Relaxed crystal structures

CdTl2SnPo4 (I-42m), relaxed in r2SCAN+rVV10:
{"group": "I-42m", "cell": {"a": 8.662, "c": 7.314}, "sites": [["Tl", "4c", 0, 0.5, 0], ["Cd", "2a", 0, 0, 0], ["Sn", "2b", 0, 0, 0.5], ["Po", "8i", 0.186, 0.186, 0.2573]]}

Tl2PbCdTe4 (I222), relaxed in r2SCAN+rVV10:
{"group": "I222", "cell": {"a": 8.209, "b": 8.264, "c": 7.341}, "sites": [["Cd", "2a", 0, 0, 0], ["Pb", "2b", 0.5, 0, 0], ["Tl", "2c", 0, 0, 0.5], ["Tl", "2d", 0, 0.5, 0], ["Te", "8k", 0.1911, 0.1915, 0.2469]]}

PbHgIn2Te4 (I222), relaxed in r2SCAN+rVV10:
{"group": "I222", "cell": {"a": 8.282, "b": 8.145, "c": 7.264}, "sites": [["Hg", "2a", 0, 0, 0], ["Pb", "2b", 0.5, 0, 0], ["In", "2c", 0, 0, 0.5], ["In", "2d", 0, 0.5, 0], ["Te", "8k", 0.1863, 0.1935, 0.2576]]}
